Relaxed point defects in Bi14SO24 (Cm)

Each is one defect in a periodic cell, named by the atoms that it adds and removes. Nearby atoms may have rearranged, and its site needn't be the most stable one. Unless it was free, the lattice is the bulk crystal's, which may come from another functional.

Zn in place of one Bi atom (Bi27O48S2Zn, charge +1), loosely relaxed in r2SCAN:
78
Lattice="-0.0126 8.6251 -6.1657 0.0126 8.6251 6.1657 12.3266 0 -0.004" pbc="T T T"
O 3.467 8.689 -5.501
Bi 8.66 8.751 -5.358
O 0.32 7.324 -4.495
O 0.355 10.07 -4.452
O 4.71 7.098 -4.155
S 4.257 8.503 -4.248
O 5.404 9.428 -4.231
Bi 10.694 5.981 -4.08
Bi 10.827 11.471 -3.849
O 8.954 7.346 -3.577
O 9.056 10.005 -3.557
O 3.361 8.796 -3.088
O 2.732 12.878 -3.06
O 8.789 4.441 -2.988
Bi 7.203 11.572 -2.871
O 8.899 12.834 -2.933
Bi 7.158 5.775 -2.839
Bi 0.712 8.715 -2.688
O 11.976 12.917 -2.266
O 5.726 4.237 -2.06
O 11.89 4.419 -2.077
O 11.221 7.367 -2.142
O 5.798 13.101 -2.129
O 11.294 10.205 -1.975
Bi 9.543 8.734 -1.78
Bi 3.466 5.745 -1.643
Bi 3.648 11.393 -1.611
Bi 9.649 2.932 -1.513
Bi 9.605 14.458 -1.499
O 1.39 15.09 -1.17
O 1.577 6.648 -1.084
O 1.749 10.517 -1.1
O 7.647 15.286 -1.073
O 1.55 2.184 -1.03
O 7.739 2.127 -0.884
O 7.743 6.612 -0.92
O 7.698 10.779 -0.926
Zn 0.207 11.68 -0.825
Bi 11.981 5.814 -0.49
Bi 5.79 2.95 -0.379
Bi 5.761 14.319 -0.409
Bi 12.155 0.075 -0.003
O 3.609 4.435 0.027
Bi 6.063 8.656 0.041
O 3.616 12.845 -0.043
O 9.777 4.324 0.051
O 10.382 1.398 0.237
O 4.292 10.032 0.189
O 9.574 13.265 0.235
O 4.281 7.357 0.32
O 10.349 15.995 0.262
Bi 2.454 8.682 0.629
O 0.511 12.712 0.829
Bi 2.022 14.179 0.776
Bi 2.214 2.928 0.888
Bi 8.36 5.768 0.96
O 10.305 8.212 0.96
Bi 8.328 11.658 0.956
O 6.605 12.882 1.047
O 6.634 4.511 1.057
O 0.73 4.509 1.183
O 6.586 7.296 1.763
O 6.461 9.973 1.791
Bi 4.741 5.857 2.026
O 0.032 9.029 1.98
Bi 4.657 11.365 2.125
S 11.164 8.197 2.158
O 11.611 6.736 2.322
O 2.435 7.078 2.391
O 2.834 9.921 2.417
Bi 1.133 5.563 3.118
O 2.602 12.946 3.055
Bi 0.947 11.595 3.175
O 10.413 8.573 3.361
Bi 6.685 8.618 3.584
O 4.879 7.35 3.852
O 4.937 10.021 4.098
Bi 3.132 8.668 4.232

Zn in place of one Bi atom (Bi27O48S2Zn, charge +3), loosely relaxed in r2SCAN:
78
Lattice="-0.0126 8.6251 -6.1657 0.0126 8.6251 6.1657 12.3266 0 -0.004" pbc="T T T"
Bi 8.546 8.646 -5.416
O 3.826 8.239 -4.817
O 0.351 7.292 -4.51
O 6.056 9.13 -4.474
O 0.252 10.062 -4.439
O 5.509 6.818 -3.882
S 4.99 8.271 -3.932
Bi 10.738 11.42 -3.922
O 8.577 7.173 -3.643
O 9.03 9.89 -3.603
O 2.617 12.909 -3.081
O 8.789 12.915 -3.053
O 8.819 4.299 -3.047
Bi 7.257 5.641 -2.952
Bi 7.116 11.611 -2.887
Bi 0.554 8.756 -2.667
O 4.626 8.661 -2.559
O 11.107 7.448 -2.272
O 11.867 13.005 -2.27
O 5.727 4.377 -2.163
O 11.879 4.478 -2.145
O 5.762 13.108 -2.077
O 11.194 10.196 -1.977
Bi 9.447 8.76 -1.793
Bi 3.397 5.799 -1.646
Bi 3.508 11.435 -1.583
Bi 9.608 14.435 -1.57
Bi 9.686 2.833 -1.502
O 1.4 15.158 -1.163
O 7.548 6.545 -1.069
O 7.707 2.119 -1.007
O 1.387 2.232 -0.999
O 1.504 6.686 -1.026
O 1.598 10.609 -1.045
O 7.661 15.312 -1.02
O 7.646 10.885 -0.945
Zn 0.104 11.822 -0.79
Bi 5.802 2.991 -0.489
Bi 11.901 5.827 -0.52
Bi 5.779 14.442 -0.444
Bi 5.958 8.671 -0.078
Bi 12.094 0.089 -0.033
O 9.726 4.29 0.016
O 3.576 4.431 -0.037
O 3.522 12.792 0.034
O 9.693 13.169 0.122
O 10.328 1.413 0.226
O 4.206 10.033 0.164
O 4.205 7.335 0.284
O 10.343 15.969 0.296
Bi 2.358 8.661 0.62
O 0.308 12.999 0.84
Bi 2.022 14.286 0.808
Bi 2.135 3.029 0.87
Bi 8.299 5.746 0.882
O 6.567 4.519 1.023
Bi 8.354 11.667 0.952
O 0.655 4.584 1.148
O 10.069 8.294 1.173
O 6.81 13.196 1.234
O 6.526 7.307 1.685
O 12.297 9.091 1.721
O 6.422 10.033 1.691
Bi 10.9 14.447 1.902
Bi 4.758 5.895 1.966
Bi 4.529 11.349 2.033
O 11.615 6.802 2.226
S 11.159 8.274 2.159
O 2.806 9.905 2.44
O 2.386 7.19 2.454
O 2.563 12.945 3.039
Bi 1.058 5.627 3.133
Bi 0.914 11.603 3.2
Bi 6.687 8.717 3.457
O 10.693 8.662 3.498
O 4.908 7.37 3.843
O 4.945 10.048 4.038
Bi 3.144 8.624 4.194

Zn in place of one Bi atom (Bi27O48S2Zn, atomic moments summing to 0.9 μB), loosely relaxed in r2SCAN:
78
Lattice="-0.0126 8.6251 -6.1657 0.0126 8.6251 6.1657 12.3266 0 -0.004" pbc="T T T"
O 3.53 8.693 -5.469
Bi 8.695 8.738 -5.382
O 0.36 7.303 -4.462
O 0.361 10.029 -4.411
S 4.305 8.495 -4.211
O 5.477 9.391 -4.195
Bi 10.72 5.957 -4.069
O 4.732 7.08 -4.12
Bi 10.846 11.466 -3.808
O 8.95 7.313 -3.616
O 9.043 10.001 -3.585
O 3.416 8.808 -3.055
O 8.807 4.416 -2.998
O 2.714 12.898 -3.044
Bi 7.175 5.751 -2.871
Bi 7.212 11.576 -2.878
O 8.915 12.83 -2.93
Bi 0.692 8.699 -2.639
O 11.21 7.362 -2.159
O 11.886 12.903 -2.207
O 5.736 4.236 -2.053
O 11.891 4.402 -2.074
O 5.798 13.092 -2.121
O 11.279 10.157 -1.975
Bi 9.519 8.702 -1.797
Bi 3.482 5.739 -1.616
Bi 3.627 11.428 -1.605
Bi 9.672 2.92 -1.509
Bi 9.651 14.426 -1.504
O 1.729 10.556 -1.105
O 1.485 15.109 -1.081
O 7.684 15.269 -1.078
O 1.553 2.132 -1.024
O 1.582 6.601 -1.036
O 7.747 2.118 -0.901
O 7.763 6.595 -0.944
O 7.701 10.775 -0.937
Zn 0.217 11.729 -0.786
Bi 5.807 2.951 -0.379
Bi 11.976 5.752 -0.45
Bi 5.805 14.334 -0.423
Bi 12.204 0.062 0.022
Bi 6.084 8.664 0.018
O 3.622 12.824 0.011
O 9.776 4.32 0.058
O 3.607 4.432 0.057
O 10.416 1.387 0.215
O 4.3 7.321 0.25
O 4.305 10.002 0.215
O 9.612 13.24 0.232
O 10.402 15.978 0.271
Bi 2.488 8.67 0.646
Bi 2.052 14.205 0.839
Bi 2.197 2.905 0.891
Bi 8.355 5.761 0.948
O 10.034 8.386 0.874
O 0.523 12.748 0.881
O 6.655 4.476 1.044
Bi 8.341 11.634 0.951
O 0.639 4.371 1.087
O 6.645 12.89 1.055
O 6.555 7.311 1.742
O 12.162 9.085 1.821
O 6.506 9.99 1.761
Bi 4.697 5.9 2.05
S 10.938 8.298 2.05
Bi 4.656 11.374 2.112
O 11.316 6.846 2.216
O 2.635 7.198 2.423
O 2.803 9.972 2.43
Bi 1.099 5.619 3.149
O 2.62 12.884 3.104
Bi 0.952 11.55 3.17
O 10.232 8.739 3.267
Bi 6.742 8.634 3.554
O 4.96 7.33 3.917
O 4.985 10.006 4.045
Bi 3.183 8.653 4.227

Zn in place of one Bi atom (Bi27O48S2Zn, charge +2, atomic moments summing to 0.9 μB), loosely relaxed in r2SCAN:
78
Lattice="-0.0126 8.6251 -6.1657 0.0126 8.6251 6.1657 12.3266 0 -0.004" pbc="T T T"
O 3.386 8.708 -5.491
Bi 8.725 8.771 -5.368
O 0.407 7.362 -4.417
O 0.384 10.085 -4.388
S 4.156 8.486 -4.238
O 5.32 9.38 -4.177
Bi 10.635 5.934 -4.089
O 4.562 7.067 -4.148
Bi 10.85 11.499 -3.841
O 8.975 7.346 -3.578
O 9.092 10.002 -3.56
O 3.247 8.798 -3.078
O 2.725 12.866 -3.052
O 8.827 4.497 -2.999
Bi 7.231 11.567 -2.875
O 8.925 12.831 -2.906
Bi 7.162 5.803 -2.845
Bi 0.721 8.7 -2.661
O 11.979 12.905 -2.265
O 11.901 4.422 -2.076
O 11.255 7.426 -2.096
O 5.763 13.012 -2.089
O 5.728 4.293 -2.04
O 11.303 10.216 -1.951
Bi 9.534 8.744 -1.765
Bi 3.473 5.767 -1.697
Bi 3.675 11.369 -1.659
Bi 9.682 2.957 -1.506
Bi 9.635 14.464 -1.497
O 1.55 6.797 -1.194
O 1.699 10.395 -1.222
O 1.378 15.082 -1.172
O 7.654 15.252 -1.106
O 1.532 2.173 -1.012
O 7.764 2.18 -0.862
O 7.771 6.642 -0.93
O 7.739 10.777 -0.93
Zn 0.165 11.592 -0.85
Bi 11.968 5.817 -0.496
Bi 5.812 2.974 -0.387
Bi 5.787 14.314 -0.43
Bi 12.223 0.088 0.03
O 9.834 4.388 0.032
O 3.565 4.5 0.011
Bi 6.064 8.666 0.023
O 3.575 12.758 -0.043
O 10.438 1.42 0.222
O 4.282 10.035 0.177
O 4.282 7.354 0.305
O 9.576 13.313 0.285
O 10.411 16.001 0.288
Bi 2.455 8.653 0.659
Bi 2.008 14.099 0.749
O 0.525 12.602 0.78
Bi 2.24 2.955 0.883
Bi 8.362 5.797 0.96
O 10.245 8.207 1.007
Bi 8.325 11.651 0.966
O 6.616 12.889 1.048
O 6.646 4.522 1.059
O 0.744 4.529 1.178
O 6.585 7.311 1.737
O 6.469 9.983 1.768
O 0.025 9.034 1.901
Bi 4.732 5.873 1.995
Bi 4.646 11.36 2.082
S 11.174 8.196 2.152
O 11.637 6.734 2.276
O 2.46 7.063 2.386
O 2.845 9.924 2.43
O 2.584 12.947 3.043
Bi 1.131 5.565 3.119
Bi 0.946 11.569 3.186
O 10.499 8.564 3.401
Bi 6.698 8.626 3.562
O 4.909 7.344 3.842
O 4.968 10.02 4.095
Bi 3.173 8.671 4.243

Cr in place of one Bi atom (Bi27CrO48S2, charge +3), loosely relaxed in r2SCAN:
78
Lattice="-0.0126 8.6251 -6.1657 0.0126 8.6251 6.1657 12.3266 0 -0.004" pbc="T T T"
Bi 0.007 8.637 -6.092
O 3.351 8.452 -5.4
Bi 8.781 8.781 -5.441
O 0.585 7.192 -4.427
O 0.22 9.904 -4.307
S 4.188 8.415 -4.165
Bi 10.56 5.822 -4.142
O 4.937 7.136 -4.148
O 5.082 9.573 -4.095
O 8.859 7.254 -3.706
O 9.237 9.983 -3.657
O 8.889 4.489 -3.058
Bi 7.127 5.679 -2.98
O 3.266 8.422 -2.978
Bi 7.344 11.565 -2.951
O 8.867 13.01 -3.017
Bi 0.799 8.364 -2.661
O 11.169 7.382 -2.169
O 5.753 4.156 -2.09
O 11.835 4.274 -2.095
O 5.77 12.907 -2.067
O 12.164 12.634 -1.994
Bi 9.315 8.405 -1.83
Bi 3.506 5.684 -1.679
Bi 3.82 11.64 -1.728
Bi 9.706 2.883 -1.647
Bi 9.674 14.496 -1.58
O 1.527 6.527 -1.278
O 7.747 15.27 -1.157
O 8.015 6.646 -1.09
O 1.561 15.153 -1.056
O 1.623 2.04 -1.021
O 7.725 10.797 -1
O 1.66 10.9 -1.022
O 7.797 2.085 -0.905
Cr 0.271 11.74 -0.666
Bi 11.972 5.654 -0.5
Bi 5.887 2.903 -0.392
O 11.433 10.685 -0.408
Bi 5.868 14.334 -0.435
O 3.746 12.966 -0.108
Bi 6.131 8.747 -0.018
O 10.54 1.477 0.093
O 9.856 4.17 0.083
O 3.53 4.459 0.06
O 4.341 10.045 0.148
O 4.347 7.36 0.227
O 9.585 13.358 0.247
O 10.493 16.054 0.318
Bi 2.633 8.69 0.643
O 0.567 12.77 0.663
Bi 2.219 14.314 0.798
Bi 2.236 2.923 0.885
O 0.518 4.167 0.942
O 6.695 4.546 0.909
Bi 8.391 5.811 0.926
O 9.652 8.558 0.877
Bi 8.422 11.585 0.884
O 6.747 12.923 1.089
O 6.656 7.309 1.67
O 6.573 10.011 1.727
Bi 10.879 2.874 1.812
Bi 4.75 5.926 1.965
O 11.335 7.282 2.069
S 10.432 8.455 2.139
Bi 4.754 11.362 2.175
O 2.737 7.234 2.372
O 11.163 9.688 2.438
O 2.87 9.939 2.419
O 2.789 4.371 3.032
Bi 1.18 5.771 3.134
O 2.651 12.86 3.082
O 9.444 8.2 3.253
Bi 1.036 11.476 3.252
Bi 6.881 8.568 3.522
O 5.048 7.261 3.889
O 5.042 10.023 4.029
Bi 3.316 8.637 4.225

Cr in place of one Bi atom (Bi27CrO48S2, charge +1, atomic moments summing to 1.8 μB), loosely relaxed in r2SCAN:
78
Lattice="-0.0126 8.6251 -6.1657 0.0126 8.6251 6.1657 12.3266 0 -0.004" pbc="T T T"
Bi -0.006 8.605 -6.089
O 3.521 8.848 -5.406
Bi 8.781 8.744 -5.307
O 0.586 7.244 -4.461
O 4.963 7.232 -4.319
O 0.279 9.952 -4.339
S 4.316 8.556 -4.181
Bi 10.544 5.892 -3.999
O 5.324 9.613 -3.972
O 8.839 7.252 -3.656
O 9.392 9.97 -3.562
O 3.397 8.517 -3.005
O 8.877 4.587 -2.922
Bi 7.344 11.631 -2.912
Bi 7.139 5.82 -2.847
Bi 0.808 8.492 -2.647
O 11.215 7.405 -2.213
O 12.15 12.638 -2.188
O 5.739 4.176 -2.07
O 11.856 4.319 -2.109
O 5.829 12.945 -2.064
Bi 3.513 5.684 -1.678
Bi 9.64 8.876 -1.652
Bi 3.743 11.533 -1.702
Bi 9.682 2.889 -1.592
Bi 9.669 14.481 -1.478
O 11.493 10.062 -1.293
O 1.748 10.727 -1.253
O 1.578 6.551 -1.174
O 1.42 15.065 -1.056
O 1.676 2.019 -1.023
O 7.752 2.077 -0.983
O 8.02 10.82 -0.984
O 7.757 15.294 -1.017
O 7.621 6.617 -0.914
Cr 0.186 11.509 -0.912
Bi 12.007 5.693 -0.52
Bi 5.865 2.904 -0.392
Bi 5.847 14.296 -0.391
O 3.709 12.918 -0.106
O 3.555 4.441 0.044
Bi 6.179 8.621 0.026
O 10.529 1.491 0.128
O 9.838 4.209 0.09
O 4.375 7.332 0.213
O 4.359 10.025 0.179
O 9.58 13.318 0.307
O 10.466 16.073 0.36
Bi 2.652 8.681 0.641
O 0.502 12.451 0.607
Bi 1.99 14.046 0.758
Bi 2.258 2.892 0.872
O 0.525 4.14 0.884
Bi 8.355 5.764 0.954
O 9.587 8.774 0.951
Bi 8.415 11.592 0.985
O 6.78 4.361 1.06
O 6.645 12.776 1.052
O 6.641 7.285 1.746
Bi 10.96 2.913 1.841
O 6.58 9.974 1.78
O 11.314 7.399 1.958
Bi 4.665 5.914 2.073
Bi 4.805 11.357 2.137
S 10.407 8.54 2.173
O 2.806 7.24 2.381
O 2.824 9.941 2.439
O 11.146 9.755 2.539
O 2.823 4.423 3.065
Bi 1.113 5.709 3.127
O 2.627 12.861 3.102
O 8.874 4.456 3.168
Bi 1.033 11.46 3.242
O 9.453 8.195 3.279
Bi 6.861 8.572 3.586
O 5.032 7.228 3.961
O 5.025 9.981 4.037
Bi 3.293 8.644 4.234

Cr in place of one Bi atom (Bi27CrO48S2, charge -1, atomic moments summing to 3.4 μB), loosely relaxed in r2SCAN:
78
Lattice="-0.0126 8.6251 -6.1657 0.0126 8.6251 6.1657 12.3266 0 -0.004" pbc="T T T"
Bi 12.308 8.584 -6.069
Bi 8.823 8.577 -5.474
O 3.455 8.639 -5.371
O 0.437 7.272 -4.327
O 0.393 9.985 -4.333
S 4.232 8.654 -4.101
O 5.099 9.85 -4.07
O 5.032 7.423 -3.983
Bi 10.927 5.953 -3.919
Bi 10.875 11.456 -3.911
O 9.006 7.265 -3.676
O 9.018 9.964 -3.702
O 8.918 4.355 -3.019
Bi 7.27 5.668 -2.95
O 3.273 8.725 -2.955
O 8.944 12.82 -3.028
Bi 7.231 11.557 -2.948
Bi 0.655 8.812 -2.505
O 11.817 12.922 -2.371
O 5.77 4.247 -2.083
O 12.006 4.521 -2.137
O 11.204 7.363 -2.12
O 5.838 13.085 -2.134
O 11.19 10.19 -1.96
Bi 9.444 8.722 -1.893
Bi 9.735 2.842 -1.557
Bi 3.548 5.714 -1.606
Bi 3.413 11.491 -1.614
Bi 9.852 14.251 -1.556
O 1.632 2.064 -1.059
O 7.781 2.08 -1.074
O 1.469 10.778 -1.096
O 7.752 6.52 -0.995
O 7.79 10.695 -1.013
O 1.405 15.076 -1.033
O 1.67 6.549 -0.873
O 7.877 15.07 -0.921
Cr 12.073 11.721 -0.556
Bi 5.864 2.948 -0.428
Bi 12.047 5.713 -0.399
Bi 5.947 14.301 -0.401
O 10.105 12.719 -0.095
O 9.821 4.243 0.035
O 3.681 4.317 -0.018
Bi 6.169 8.591 0.031
O 10.505 1.263 0.14
O 4.379 7.254 0.147
O 3.621 12.769 0.065
O 4.38 9.935 0.233
O 10.55 15.85 0.252
Bi 2.652 8.584 0.64
Bi 2.228 2.872 0.829
O 9.502 8.54 0.822
O 0.577 4.185 0.95
Bi 8.404 5.712 0.893
Bi 8.505 11.488 0.88
Bi 2.121 14.227 0.853
O 6.769 4.368 1.028
O 0.549 12.819 0.983
O 6.861 12.834 0.979
O 6.596 7.263 1.769
O 6.619 9.95 1.757
S 10.367 8.661 2.036
O 11.138 9.911 1.965
O 11.253 7.486 2.127
Bi 4.678 11.341 2.058
Bi 4.739 5.905 2.202
O 2.939 7.343 2.412
O 2.805 10.03 2.421
O 2.741 4.432 3.144
Bi 1.025 5.7 3.134
Bi 1.024 11.553 3.125
O 2.701 12.861 3.085
O 9.477 8.692 3.235
Bi 6.859 8.651 3.538
O 5.058 7.249 4.031
O 5.028 9.985 3.97
Bi 3.276 8.669 4.215

Cr in place of one Bi atom (Bi27CrO48S2, charge -3, atomic moments summing to 1.8 μB), loosely relaxed in r2SCAN:
78
Lattice="-0.0126 8.6251 -6.1657 0.0126 8.6251 6.1657 12.3266 0 -0.004" pbc="T T T"
Bi 8.894 8.679 -5.553
O 3.807 8.536 -5.378
Bi 10.856 5.907 -4.104
O 0.523 7.01 -4.072
S 4.394 8.667 -4.023
O 5.479 7.682 -3.855
O 4.921 10.04 -3.853
O 0.686 10.279 -3.94
Bi 11.041 11.28 -3.934
O 9.016 7.224 -3.816
O 8.786 9.944 -3.772
O 2.614 4.242 -3.012
O 8.87 4.292 -3.021
Bi 7.215 5.6 -2.961
O 3.34 8.424 -3.002
Bi 7.248 11.557 -2.98
Bi 0.611 8.547 -2.536
O 11.074 9.716 -2.352
O 5.797 4.109 -2.118
O 11.897 4.215 -1.975
O 11.07 7.092 -2.043
Bi 9.325 8.531 -1.989
O 11.587 12.593 -1.955
O 5.704 12.979 -1.997
Bi 9.781 2.868 -1.574
Bi 3.51 5.712 -1.592
Bi 3.694 11.614 -1.571
Bi 9.689 14.383 -1.587
O 7.718 15.222 -1.17
O 7.788 10.745 -1.054
O 1.63 2.081 -1.006
O 7.661 6.476 -1.026
O 7.817 2.029 -0.902
O 1.639 6.478 -0.915
O 1.622 10.865 -0.937
O 1.753 15.395 -0.88
Cr 0.482 12.179 -0.722
Bi 5.884 2.858 -0.414
Bi 11.998 5.619 -0.361
Bi 5.819 14.342 -0.391
O 9.821 4.309 -0.023
Bi 6.19 8.629 0.023
O 3.688 13.009 0.008
O 3.706 4.466 0.104
O 4.361 7.304 0.152
O 4.364 9.964 0.206
O 9.558 13.26 0.176
O 10.653 15.872 0.186
O 10.618 1.399 0.263
Bi 2.628 8.602 0.665
O 9.256 8.66 0.674
O 0.612 13.102 0.808
Bi 8.372 5.712 0.892
Bi 8.422 11.557 0.861
Bi 2.224 2.818 0.999
O 6.734 4.378 0.969
O 6.662 12.788 1.026
O 0.569 4.125 1.115
Bi 2.241 14.51 1.06
O 11.237 7.643 1.612
O 6.611 7.286 1.724
S 10.228 8.686 1.816
O 6.569 9.971 1.755
O 10.825 10.024 1.902
Bi 4.611 5.809 2.007
Bi 4.762 11.313 2.142
O 2.87 7.245 2.394
O 2.826 9.954 2.421
O 2.946 4.363 2.97
O 8.806 4.358 3.102
O 9.437 8.398 3.055
Bi 1.023 11.441 3.25
Bi 6.856 8.519 3.54
Bi 1.119 5.489 3.566
O 5.037 7.221 4.023
O 5.051 9.985 4
Bi 3.284 8.574 4.206
Bi 0.077 8.67 5.687

Cr in place of one Bi atom (Bi27CrO48S2, charge -2, atomic moments summing to 1 μB), loosely relaxed in r2SCAN:
78
Lattice="-0.0126 8.6251 -6.1657 0.0126 8.6251 6.1657 12.3266 0 -0.004" pbc="T T T"
Bi 12.313 8.61 -6.122
Bi 8.728 8.697 -5.553
O 3.498 8.506 -5.357
O 0.325 7.248 -4.424
O 0.474 9.962 -4.38
Bi 10.656 5.853 -4.146
O 5.243 7.423 -4.083
S 4.3 8.563 -4.098
O 5.035 9.837 -4.046
Bi 10.813 11.281 -3.924
O 8.961 7.224 -3.786
O 8.817 9.971 -3.757
O 2.62 4.263 -3.029
O 8.919 4.403 -3.011
O 8.869 12.84 -3.019
Bi 7.171 5.618 -2.945
O 3.376 8.449 -2.944
Bi 7.162 11.573 -2.929
Bi 0.561 8.543 -2.563
O 11.063 9.744 -2.371
O 5.837 4.08 -2.116
O 11.082 7.098 -2.062
O 5.809 13.124 -2.08
O 11.741 12.53 -1.959
O 11.898 4.239 -1.924
Bi 9.348 8.522 -1.936
Bi 9.774 2.925 -1.557
Bi 3.501 5.734 -1.58
Bi 9.746 14.359 -1.623
Bi 3.401 11.745 -1.472
O 7.853 15.309 -1.353
O 1.636 2.045 -1.018
O 1.592 6.484 -0.989
O 7.697 6.487 -1.011
O 1.26 10.317 -0.957
O 7.767 10.744 -1.023
O 7.827 2.035 -0.889
O 1.636 15.361 -0.913
Cr 0.719 11.986 -0.849
Bi 5.879 2.851 -0.398
Bi 5.936 14.38 -0.4
Bi 11.991 5.643 -0.336
O 3.676 4.369 0.029
Bi 6.048 8.664 -0.034
O 3.887 13.319 -0.02
O 9.816 4.288 0.055
O 4.292 7.284 0.14
O 9.479 13.345 0.222
O 10.49 15.925 0.169
O 10.497 1.339 0.258
O 4.263 9.956 0.31
Bi 2.534 8.582 0.72
O 9.669 8.694 0.682
O 0.803 12.879 0.703
Bi 2.247 2.86 0.919
Bi 8.349 5.733 0.902
Bi 8.394 11.53 0.873
O 6.746 4.363 0.999
Bi 2.255 14.465 0.96
O 0.625 4.185 1.143
O 6.67 12.782 1.086
O 6.644 7.352 1.649
O 6.584 10.009 1.69
O 11.711 7.949 1.772
S 10.499 8.761 1.923
Bi 4.662 5.826 2.111
O 10.842 10.17 2.204
Bi 4.788 11.307 2.172
O 2.868 7.225 2.467
O 2.737 9.946 2.494
O 3.042 4.417 2.903
O 9.66 8.238 3.045
Bi 1.063 11.491 3.238
Bi 1.108 5.438 3.438
Bi 6.916 8.519 3.486
O 5.101 7.249 4.013
O 5.071 9.967 3.978
Bi 3.282 8.579 4.238

Cr in place of one Bi atom (Bi27CrO48S2, atomic moments summing to 2.7 μB), loosely relaxed in r2SCAN:
78
Lattice="-0.0126 8.6251 -6.1657 0.0126 8.6251 6.1657 12.3266 0 -0.004" pbc="T T T"
Bi 12.283 8.6 -6.111
Bi 8.764 8.711 -5.405
O 3.538 8.776 -5.415
O 0.454 7.262 -4.427
O 0.365 9.958 -4.362
O 4.827 7.141 -4.176
S 4.315 8.528 -4.167
O 5.428 9.492 -4.068
Bi 10.671 5.903 -4.011
Bi 10.965 11.421 -3.986
O 8.942 7.278 -3.654
O 9.154 9.984 -3.632
O 8.91 4.505 -2.954
O 3.403 8.697 -2.998
O 8.897 12.943 -2.996
Bi 7.194 5.75 -2.862
Bi 7.279 11.586 -2.914
Bi 0.73 8.59 -2.609
O 11.216 7.348 -2.165
O 12.028 12.758 -2.161
O 5.794 4.181 -2.073
O 11.9 4.36 -2.081
O 5.798 12.995 -2.078
O 11.352 10.158 -1.888
Bi 9.552 8.781 -1.797
Bi 3.517 5.713 -1.632
Bi 3.617 11.513 -1.643
Bi 9.721 2.897 -1.533
Bi 9.693 14.416 -1.513
O 1.648 10.704 -1.131
O 1.656 2.058 -1.04
O 7.783 2.071 -0.953
O 1.613 6.538 -1.03
O 7.939 10.764 -0.99
O 1.482 15.144 -1.049
O 7.766 15.213 -1.044
O 7.663 6.563 -0.921
Cr 0.075 11.605 -0.78
Bi 5.87 2.906 -0.393
Bi 12.017 5.676 -0.433
Bi 5.852 14.288 -0.391
O 3.611 4.391 0.03
Bi 6.183 8.594 0.029
O 3.712 12.874 -0.029
O 9.835 4.262 0.081
O 10.506 1.384 0.192
O 4.378 7.301 0.203
O 4.373 9.991 0.202
O 9.716 13.18 0.208
O 10.466 15.972 0.28
Bi 2.651 8.642 0.658
O 0.6 12.686 0.689
O 9.598 8.694 0.848
Bi 2.104 14.186 0.814
Bi 2.244 2.883 0.865
Bi 8.442 11.554 0.947
O 0.55 4.158 0.975
Bi 8.387 5.717 0.954
O 6.694 12.774 1.037
O 6.783 4.346 1.068
O 6.606 7.276 1.767
O 6.59 9.958 1.775
O 11.38 7.515 1.997
Bi 4.678 5.903 2.137
S 10.422 8.632 2.091
Bi 4.793 11.346 2.105
O 11.117 9.915 2.285
O 2.848 7.269 2.405
O 2.826 9.97 2.435
O 2.779 4.427 3.129
O 2.639 12.907 3.093
Bi 1.07 5.706 3.178
O 9.499 8.384 3.241
Bi 1.043 11.517 3.199
Bi 6.853 8.581 3.575
O 5.031 7.234 3.999
O 5.041 9.976 4.023
Bi 3.276 8.654 4.238

Cr in place of one Bi atom (Bi27CrO48S2, charge +2, atomic moments summing to 0.9 μB), loosely relaxed in r2SCAN:
78
Lattice="-0.0126 8.6251 -6.1657 0.0126 8.6251 6.1657 12.3266 0 -0.004" pbc="T T T"
Bi 0.043 8.612 -6.045
Bi 8.806 8.778 -5.4
O 3.51 8.855 -5.393
O 0.656 7.244 -4.389
O 4.472 6.927 -4.29
O 0.248 9.928 -4.276
S 4.207 8.388 -4.166
Bi 10.563 5.83 -4.081
O 5.452 9.136 -3.952
O 8.869 7.254 -3.674
O 9.277 9.97 -3.61
O 8.878 4.53 -3.009
O 3.298 8.593 -2.99
O 8.894 13.004 -2.98
Bi 7.133 5.732 -2.932
Bi 7.332 11.598 -2.921
Bi 0.802 8.461 -2.613
O 11.183 7.394 -2.189
O 5.787 4.163 -2.064
O 11.848 4.305 -2.081
O 12.189 12.695 -2.079
O 5.816 12.964 -2.073
Bi 9.376 8.487 -1.797
Bi 3.495 5.687 -1.654
Bi 3.783 11.59 -1.714
Bi 9.712 2.898 -1.588
Bi 9.697 14.481 -1.539
O 1.552 6.548 -1.195
O 7.979 6.666 -1.055
O 1.76 10.821 -1.146
O 7.774 15.291 -1.117
O 1.641 2.032 -0.986
O 11.487 10.339 -1.047
O 7.745 10.807 -0.975
O 1.532 15.121 -1.018
O 7.799 2.076 -0.902
Cr 0.23 11.571 -0.824
Bi 11.99 5.675 -0.478
Bi 5.897 2.909 -0.373
Bi 5.869 14.33 -0.418
O 3.761 12.941 -0.101
Bi 6.14 8.729 0.006
O 10.556 1.491 0.129
O 9.861 4.194 0.126
O 3.556 4.432 0.063
O 4.356 7.35 0.21
O 4.351 10.039 0.191
O 9.589 13.348 0.273
O 10.521 16.056 0.364
O 0.494 12.514 0.628
Bi 2.639 8.687 0.67
Bi 2.093 14.103 0.811
Bi 2.241 2.918 0.906
O 0.511 4.166 0.94
O 6.732 4.508 0.938
Bi 8.386 5.817 0.935
O 9.571 8.575 0.852
Bi 8.412 11.591 0.926
O 6.736 12.914 1.127
O 6.65 7.316 1.702
O 6.585 10.016 1.75
Bi 10.911 2.887 1.88
Bi 4.713 5.941 2.026
O 11.426 7.498 1.991
S 10.405 8.557 2.09
Bi 4.775 11.357 2.184
O 11.002 9.874 2.336
O 2.809 7.26 2.403
O 2.849 9.963 2.454
O 2.833 4.429 3.069
O 2.627 12.844 3.12
Bi 1.153 5.745 3.177
O 9.48 8.221 3.232
Bi 1.026 11.452 3.276
Bi 6.896 8.571 3.547
O 5.07 7.26 3.948
O 5.05 10.017 4.036
Bi 3.325 8.643 4.249
